Relaxed structures: amorphous In39Si26Sn26Zn9 oxide

A learned potential made each cell by melting and quenching, and DFT then relaxed it at 0 K.

A cell of the glass, with its volume free (In14O64Si10Sn10Zn3), relaxed in r2SCAN+rVV10:
101
Lattice="10.8658 0 0 0 10.8658 0 0 0 10.8658" pbc="T T T"
Sn 10.125 5.308 0
O 6.81 1.729 0.069
Sn 1.353 0.06 0.164
O 0.721 6.878 0.236
O 1.016 4.317 0.386
O 10.508 9.765 0.352
Si 9.038 10.478 0.444
O 5.126 10.06 0.623
Si 5.674 2.763 0.699
O 9.36 1.125 0.92
O 9.132 3.749 1.008
O 6.418 6.937 1
O 6.316 4.227 1.062
Zn 8.14 7.835 1.156
O 1.995 1.606 1.312
Sn 2.347 5.612 1.363
O 9.241 6.247 1.595
O 1.859 9.558 1.589
O 8.095 9.732 1.554
O 5.044 1.759 1.809
In 0.326 8.101 1.817
O 3.576 7.334 1.912
Sn 3.761 9.383 1.972
O 3.301 4.013 2.065
In 6.327 10.751 2.184
Sn 7.849 4.786 2.284
In 9.522 2.283 2.681
Sn 5.408 6.956 2.726
O 1.177 6.359 2.821
Sn 3.374 2.198 2.962
O 7.425 2.833 3.084
O 5.433 8.927 3.072
O 3.616 0.09 3.275
O 0.442 3.083 3.388
O 10.278 8.861 3.382
O 7.155 6.271 3.468
O 9.026 4.505 3.946
O 6.881 0.537 3.987
In 0.156 5.058 4.079
Si 6.497 2.151 4.248
O 4.972 2.583 4.224
O 4.438 6.043 4.191
O 9.49 1.273 4.507
O 2.574 2.145 4.88
O 9.709 6.758 4.878
Si 10.312 8.25 4.854
In 0.496 1.851 5.112
O 1.113 10.723 5.142
In 3.202 10.636 5.327
Sn 8.079 5.706 5.437
O 6.44 4.529 5.462
Si 5.287 5.66 5.549
O 1.506 5.142 5.621
In 8.276 0.194 5.736
O 0.865 8.139 5.732
O 3.756 8.601 5.813
O 9.537 9.33 5.794
O 6.904 1.997 5.897
In 2.605 6.884 5.892
O 6.234 6.958 5.988
O 5.054 0.13 6.209
In 2.668 3.618 6.513
O 4.032 5.339 6.513
Si 5.594 1.519 6.83
O 9.073 4.538 6.766
Sn 0.402 9.945 6.834
O 4.442 2.633 7.042
In 5.533 8.787 6.954
O 0.825 2.571 7.12
O 7.403 9.854 7.188
O 10.065 0.635 7.413
O 8.568 6.833 7.477
O 2.257 10.538 7.46
Si 9.126 5.405 8.126
O 2.667 6.783 8.154
O 6.209 1.492 8.341
Si 10.696 1.92 8.271
O 10.514 8.842 8.328
Sn 8.441 8.63 8.519
O 4.54 9.832 8.602
Zn 5.182 3.369 8.684
O 2.759 4.12 8.678
O 5.125 5.363 8.834
O 9.569 2.868 8.884
O 10.592 5.669 8.882
O 6.455 8.176 8.856
Si 3.04 10.316 8.871
Si 3.479 5.58 8.987
In 1.002 7.515 9.174
O 8.2 5.003 9.462
O 0.695 1.429 9.605
O 2.04 9.33 9.743
In 6.084 10.789 9.711
O 3.096 0.711 9.899
In 6.616 6.378 9.884
O 8.235 10.374 9.867
O 8.748 7.539 10.193
Zn 8.528 2.475 10.391
O 4.524 3.033 10.449
In 2.384 2.856 10.45
O 3.305 5.968 10.536

A cell of the glass, with its volume free (In14O61Si9Sn9Zn4), relaxed in r2SCAN+rVV10:
97
Lattice="10.8059 0 0 0 10.8059 0 0 0 10.8059" pbc="T T T"
O 7.221 0.808 0.026
O 10.759 1.275 0.116
O 9.395 5.597 0.057
O 0.897 6.667 0.21
In 9.831 7.604 0.265
Sn 0.493 4.724 0.731
Sn 0.613 10.334 0.706
O 2.621 0.123 0.827
In 5.825 2.314 0.827
O 9.3 9.49 0.936
Sn 7.908 4.668 1.016
In 2.381 7.363 1.623
O 6.376 8.532 1.564
Sn 7.565 10.261 1.592
O 4.066 3.219 1.745
O 9.67 3.876 1.749
O 2.307 5.264 1.699
O 4.756 6.044 1.735
O 0.905 8.736 1.861
O 5.688 0.445 2.042
O 1.196 2.987 2.11
O 8.425 1.23 2.198
Si 3.778 4.769 2.215
Sn 10.248 2.04 2.295
O 6.838 3.472 2.322
O 7.382 6.1 2.286
In 2.628 1.606 2.373
O 0.469 0.314 2.641
O 9.679 7.182 2.914
O 3.609 8.277 2.988
Sn 5.529 7.722 3.234
In 10.366 9.136 3.378
Si 8.371 6.488 3.525
Si 5.253 0.259 3.63
O 8.409 9.851 3.552
O 3.655 0.493 3.752
O 3.659 4.831 3.83
Zn 8.229 1.018 4.127
O 5.735 9.596 4.126
O 9.831 2.289 4.299
In 7.076 3.667 4.345
O 7.315 7.471 4.335
O 8.595 5.158 4.44
Zn 2.703 9.246 4.392
O 6.181 1.361 4.459
O 0.961 8.325 4.702
O 4.85 6.855 5.038
Si 4.36 5.273 5.221
O 1.32 0.553 5.415
O 5.566 4.294 5.53
In 7.711 9.222 5.497
O 8.606 0.404 5.983
Sn 10.428 1.371 6.016
O 10.786 6.128 6.014
Si 0.221 7.691 6.038
O 3.486 9.356 6.088
O 7.857 3.051 6.199
O 9.607 8.587 6.154
In 9.476 4.595 6.321
O 3.332 5.267 6.464
In 6.415 1.391 6.581
In 4.913 8.135 6.836
O 6.211 10.03 6.75
In 2.547 0.166 7.034
O 10.671 3.045 7.117
O 4.362 1.552 7.274
O 0.962 8.281 7.375
O 7 7.745 7.548
O 0.136 0.514 7.873
O 8.223 5.344 7.92
Si 3.535 5.387 8.085
In 10.103 9.429 8.17
O 4.574 6.666 8.353
O 6.775 1.836 8.539
Zn 6.866 9.545 8.511
O 2.265 1.835 8.553
Si 3.829 2.314 8.633
Zn 7.479 3.72 8.618
Si 7.838 6.781 8.6
O 4.102 3.926 8.652
O 2.972 9.745 8.692
O 2.179 5.829 8.774
O 8.455 10.546 8.869
O 9.121 7.718 9.011
Sn 0.269 2.218 9.059
In 1.982 7.795 9.173
Si 7.975 1.182 9.438
O 9.04 2.411 9.354
O 0.47 9.117 9.936
O 5.659 9.42 9.943
O 4.431 1.562 10.021
O 0.969 3.778 9.951
O 7.03 6.514 9.994
Sn 3.94 10.323 10.283
O 6.766 3.797 10.468
In 5.383 7.402 10.708
O 3.444 8.206 10.804

A cell of the glass, with its volume free (In14O62Si9Sn10Zn3), relaxed in r2SCAN+rVV10:
98
Lattice="10.7943 0 0 0 10.7943 0 0 0 10.7943" pbc="T T T"
O 6.91 7.159 0.186
In 0.882 1.56 0.283
Si 7.403 1.481 0.402
In 6.556 4.876 0.392
O 5.863 1.104 0.626
Sn 0.696 9.147 0.703
O 7.644 3.04 0.803
O 8.865 5.603 0.801
O 9.752 8.128 0.751
In 4.039 2.34 0.858
In 3.337 7.299 0.97
O 8.44 0.543 1.221
Zn 5.027 10.172 1.285
O 2.135 2.627 1.529
O 10.275 2.886 1.517
O 1.001 0.002 1.697
O 3.486 5.57 1.978
O 1.256 7.864 2.212
O 3.922 0.596 2.325
O 6.052 5.569 2.333
In 10.166 6.636 2.277
In 6.667 7.582 2.323
O 6.793 9.637 2.259
O 4.799 3.315 2.644
O 4.456 8.391 2.585
O 0.414 5.019 2.711
Si 8.011 10.659 2.658
Si 4.611 4.921 2.931
Zn 2.013 1.246 2.969
Si 10.6 3.566 3.002
O 8.433 7.102 3.253
O 9.228 9.966 3.405
O 7.351 1.091 3.577
O 9.117 3.81 3.742
In 5.021 1.482 3.839
O 0.7 2.539 3.899
Zn 1.252 8.427 4.028
Si 4.489 8.842 4.14
O 4.419 5.183 4.522
O 5.175 10.247 4.643
Sn 8.09 2.576 4.837
O 5.553 7.789 4.818
O 0.805 10.155 4.822
O 3.017 1.418 4.859
O 3.037 8.777 4.896
O 6.103 2.764 5.104
O 0.042 7.325 5.151
O 1.277 4.954 5.336
In 8.555 7.19 5.253
In 9.615 10.307 5.416
O 9.56 1.559 5.673
In 1.74 3 5.716
O 7.051 5.885 5.878
O 8.076 9.02 5.972
Sn 2.36 10.507 5.95
Si 0.322 5.985 6.065
Sn 5.081 6.235 6.075
In 6.127 9.56 6.448
O 9.531 5.67 6.474
O 8.048 3.225 6.95
O 6.96 0.657 7.067
O 1.591 1.261 7.144
In 5.878 2.706 7.121
O 3.426 5.995 7.192
O 3.958 10.536 7.173
O 3.686 3.075 7.461
O 0.396 3.661 7.515
O 5.201 7.937 7.468
Sn 7.844 5.146 7.595
O 0.936 6.252 7.612
O 1.499 9.204 7.627
O 9.999 10.586 7.569
In 9.916 1.931 7.718
O 5.733 4.771 7.682
Sn 3.314 1.26 8.312
In 2.591 7.561 8.396
Si 0.757 4.87 8.538
O 7.641 6.965 8.546
Si 0.075 9.559 8.469
Si 6.683 0.49 8.68
O 5.346 1.46 8.792
Sn 3.975 4.715 8.79
O 10.11 8.18 8.793
O 6.61 9.716 8.959
O 2.083 4.648 9.413
Sn 5.797 7.933 9.439
O 7.854 4.403 9.464
O 10.335 5.306 9.545
O 7.794 1.242 9.595
O 10.298 2.385 9.716
O 4.24 6.546 9.702
O 0.416 10.343 9.871
Sn 9.018 7.03 10.031
O 2.818 1.27 10.148
O 4.881 3.882 10.385
O 1.874 7.898 10.376
Sn 9.388 3.829 10.766
O 4.575 8.844 10.768

A cell of the glass, with its volume free (In14O62Si10Sn9Zn3), relaxed in r2SCAN+rVV10:
98
Lattice="10.708 0 0 0 10.708 0 0 0 10.708" pbc="T T T"
Si 7.361 6.928 0.113
O 0.941 7.416 0.144
Sn 3.526 2.061 0.314
In 5.233 9.483 0.276
O 2.46 4.599 0.416
Si 1.642 8.853 0.451
O 0.268 2.816 0.582
Sn 6.119 3.795 0.551
Si 8.23 0.213 0.662
Si 3.573 5.66 1.022
O 6.288 7.763 0.99
O 8.045 3.982 1.178
Zn 0.739 5.69 1.175
O 8.465 6.505 1.235
O 0.562 9.845 1.182
O 4.979 5.07 1.539
O 2.94 8.794 1.463
O 7.644 1.4 1.584
O 2.113 1.47 1.603
O 5.033 2.395 1.696
O 8.639 9.691 1.656
Si 0.966 2.694 2.039
Si 8.693 5.157 2.135
O 5.673 10.155 2.147
O 2.746 6.355 2.262
O 10.239 4.973 2.423
O 1.947 3.692 2.848
Si 2.803 7.9 2.852
In 7.032 8.693 2.902
Sn 6.232 1.233 2.982
O 10.564 2.061 3.012
In 10.402 9.288 2.987
O 7.669 5.238 3.382
O 1.421 8.199 3.631
O 4.155 8.199 3.638
In 3.095 2.554 4.042
O 8.883 8.312 3.956
O 6.958 2.781 4.105
O 4.604 1.256 4.253
O 10.037 0.065 4.444
O 6.961 10.608 4.41
Si 6.869 4.333 4.491
Si 10.598 1.581 4.564
O 6.586 7.406 4.561
O 5.309 4.775 4.753
O 1.456 1.528 5.047
O 10.527 6.059 5.361
Sn 4.85 7.615 5.382
Zn 8.551 9.963 5.369
O 9.709 2.535 5.55
O 3.216 6.374 5.636
In 8.515 7.033 5.58
O 7.719 4.826 5.834
In 5.512 0.309 5.882
O 3.014 3.388 5.94
Sn 1.367 7.062 6.269
O 0.22 8.7 6.269
O 4.498 9.299 6.341
Sn 4.298 4.713 6.493
In 10.108 4.464 6.651
O 7.754 8.752 6.657
Zn 8.582 1.853 7.028
In 2.056 1.925 7.11
O 9.495 0.119 7.208
O 5.499 6.373 7.23
O 4.108 1.126 7.419
Si 0.066 9.818 7.437
O 6.865 0.885 7.47
O 5.78 3.635 7.477
O 8.781 6.22 7.621
O 1.428 10.697 7.591
O 0.611 3.202 7.78
O 2.597 7.95 7.758
Sn 7.217 5.018 7.901
O 0.769 5.976 7.866
O 8.672 3.541 8.087
In 3.373 9.912 8.18
O 3.359 5.104 8.254
In 8.013 9.549 8.504
Sn 5.604 1.921 8.697
Sn 4.066 6.94 8.69
O 10.276 9.072 8.808
O 4.94 8.724 9.065
In 1.555 4.372 9.213
In 10.141 6.975 9.226
O 2.158 2.055 9.511
O 8.167 7.759 9.713
O 7.071 2.659 9.888
O 4.601 3.324 9.904
O 4.581 0.617 10.044
O 6.744 5.579 9.964
O 2.151 9.831 9.97
O 10.372 5.051 10.12
In 9.176 3.201 10.214
O 7.172 10.345 10.225
O 9.379 0.919 10.361
In 0.745 0.757 10.458
O 3.829 6.791 10.606

A cell of the glass, with its volume free (In14O61Si9Sn9Zn4), relaxed in r2SCAN+rVV10:
97
Lattice="10.7963 0 0 0 10.7963 0 0 0 10.7963" pbc="T T T"
In 3.635 0.75 -0.001
O 2.864 2.858 0.112
O 7.978 4.331 0.237
Si 3.92 4.116 0.405
In 0.843 3.111 0.507
Sn 3.538 7.69 0.645
O 1.555 8.028 0.618
Zn 0.782 9.821 0.551
O 7.412 1.417 0.684
O 3.041 5.441 0.859
O 0.246 5.102 0.978
O 7.653 8.929 1.033
O 5.444 7.409 1.194
O 0.749 1.145 1.327
Sn 9.473 0.831 1.382
O 4.952 3.727 1.54
In 6.894 3.261 1.781
Si 6.279 8.585 1.86
In 9.196 5.392 1.952
O 9.767 7.293 2.01
O 3.869 1.066 2.088
O 5.595 10.004 2.22
O 10.53 9.94 2.422
In 1.725 5.451 2.541
O 9.122 2.504 2.609
O 3.179 7.6 2.631
O 1.237 3.305 2.748
Sn 8.896 8.808 2.826
O 8.257 0.029 2.909
Si 5.1 0.511 3.02
O 7.52 4.849 2.966
In 2.044 1.348 3.121
O 6.169 1.784 3.255
O 6.969 8.05 3.279
O 2.199 10.035 3.638
O 10.497 5.196 3.824
Si 2.564 8.457 3.836
Zn 6.843 6.263 3.996
Sn 10.492 3.209 4.236
O 1.104 7.836 4.242
Sn 7.912 1.434 4.283
O 2.646 5.339 4.36
O 4.612 0.063 4.468
O 0.462 1.313 4.609
In 0.244 9.968 4.571
O 2.969 2.316 4.841
O 9.195 9 4.826
O 3.585 8.283 5.103
In 4.052 4.013 5.153
O 5.613 5.294 5.241
O 8.825 2.83 5.273
In 0.913 6.087 5.384
O 7.182 0.274 5.681
O 7.265 7.033 5.951
O 0.631 3.877 6.126
Sn 5.142 0.5 6.293
In 7.633 9.087 6.264
O 5.549 2.453 6.366
Sn 1.983 2.304 6.599
Si 6.102 6.109 6.582
Si 3.454 7.777 6.611
O 0.639 9.358 6.563
O 2.358 6.617 6.863
O 10.397 6.759 6.927
O 4.839 7.021 7.09
O 5.746 9.605 7.136
O 3.316 0.775 7.231
O 3.342 3.801 7.248
Si 10.54 8.286 7.494
O 0.755 1.225 7.662
Zn 10.634 4.776 7.722
O 3.248 8.982 7.672
O 6.488 5.123 7.801
O 9.078 8.978 7.809
Sn 1.758 10.302 8.088
In 5.471 3.278 8.242
In 3.036 5.482 8.563
O 9.074 4.493 8.722
O 0.644 8.473 8.841
In 5.1 8.718 8.939
O 7.5 2.458 9.124
Zn 7.793 6.038 9.114
O 6.907 7.772 9.121
O 1.112 5.078 9.175
O 7.14 10.498 9.406
O 3.782 7.118 9.563
O 5.273 1.545 9.715
O 4.561 4.43 9.726
Si 8.67 3.421 9.842
Sn 8.392 8.944 9.873
Si 6.853 1.157 9.971
O 9.231 7.096 9.989
O 1.92 10.79 9.987
In 0.411 6.738 10.308
O 9.821 2.473 10.485
O 4.287 9.532 10.689
O 9.723 10.262 10.669

A cell of the glass, with its volume free (In14O62Si9Sn10Zn3), relaxed in r2SCAN+rVV10:
98
Lattice="10.8598 0 0 0 10.8598 0 0 0 10.8598" pbc="T T T"
O 4.157 9.657 0.06
O 1.879 0.849 0.543
O 10.629 2.191 0.508
Zn 1.724 3.035 0.549
O 5.543 4.129 0.471
O 8.083 2.88 0.856
Sn 10.754 0.194 0.986
O 9.804 8.868 1.134
O 6.349 0.827 1.192
O 9.053 6.251 1.23
In 6.921 6.503 1.188
Si 10.32 7.3 1.171
In 9.752 4.141 1.301
O 6.992 8.572 1.548
O 3.555 2.528 1.634
O 3.624 5.607 1.552
O 0.872 4.333 1.717
In 5.4 9.956 1.723
O 9.01 0.385 2.086
O 0.318 7.242 2.548
Sn 2.743 1.017 2.644
Sn 7.602 1.828 2.573
In 4.949 4.113 2.575
O 1.038 10.582 2.639
Sn 8.438 9.407 2.664
In 1.965 5.655 2.807
O 6.494 5.638 2.949
O 3.894 10.394 2.962
O 9.064 3.389 3.169
O 2.663 7.705 3.188
O 6.077 2.655 3.418
O 6.804 10.369 3.562
Sn 0.966 8.857 3.727
O 3.565 4.747 4.019
O 9.902 9.436 4.02
O 5.081 8.433 4.183
O 2.277 1.834 4.392
Si 3.552 8.086 4.495
O 7.57 8.167 4.493
O 8.416 1.484 4.703
O 1.01 5.346 4.681
In 7.487 5.832 4.746
Si 6.367 9.268 4.7
Si 9.026 3.038 4.76
O 9.474 6.541 4.82
O 2.602 9.286 5.05
O 10.44 2.741 5.507
Si 3.842 5.3 5.498
Si 0.027 6.277 5.547
O 8.122 4.073 5.559
O 3.483 6.9 5.591
O 0.569 7.867 5.624
Zn 9.298 8.405 5.56
O 0.836 0.083 5.835
O 5.474 5.223 5.765
Si 2.11 1.177 5.874
Zn 1.055 3.894 6.072
In 9.752 0.786 6.217
O 6.292 9.755 6.224
O 3.422 0.454 6.451
O 2.993 4.539 6.623
O 7.735 6.531 6.947
O 1.738 2.304 7.018
O 10.78 5.51 6.984
In 1.836 9.318 7.01
O 9.19 9.698 7.039
O 5.994 2.031 7.083
In 5.134 0.175 7.566
Sn 6.068 5.531 7.633
O 8.801 1.911 7.818
In 7.376 8.53 7.768
Si 7.249 2.537 7.93
O 5.432 7.391 7.881
O 7.441 4.167 8.143
In 3.275 3.124 8.17
In 9.265 5.625 8.4
O 0.921 7.922 8.434
O 3.508 9.471 8.355
O 1.059 10.68 8.531
O 4.757 4.564 8.736
In 10.192 9.383 8.947
O 6.196 9.761 8.972
O 8.892 7.691 9.079
O 4 1.339 9.295
O 7.02 1.952 9.466
Sn 4.777 8.35 9.514
O 9.623 4.151 9.845
O 3.018 7.044 9.869
Si 1.509 7.677 9.94
Sn 2.627 10.657 9.856
Sn 9.021 2.168 10.03
O 2.571 3.942 9.958
O 9.59 0.132 10.163
Sn 4.021 5.267 10.527
O 5.595 6.757 10.507
O 1.441 9.132 10.695
In 5.381 2.138 10.827
O 0.4 6.808 10.781
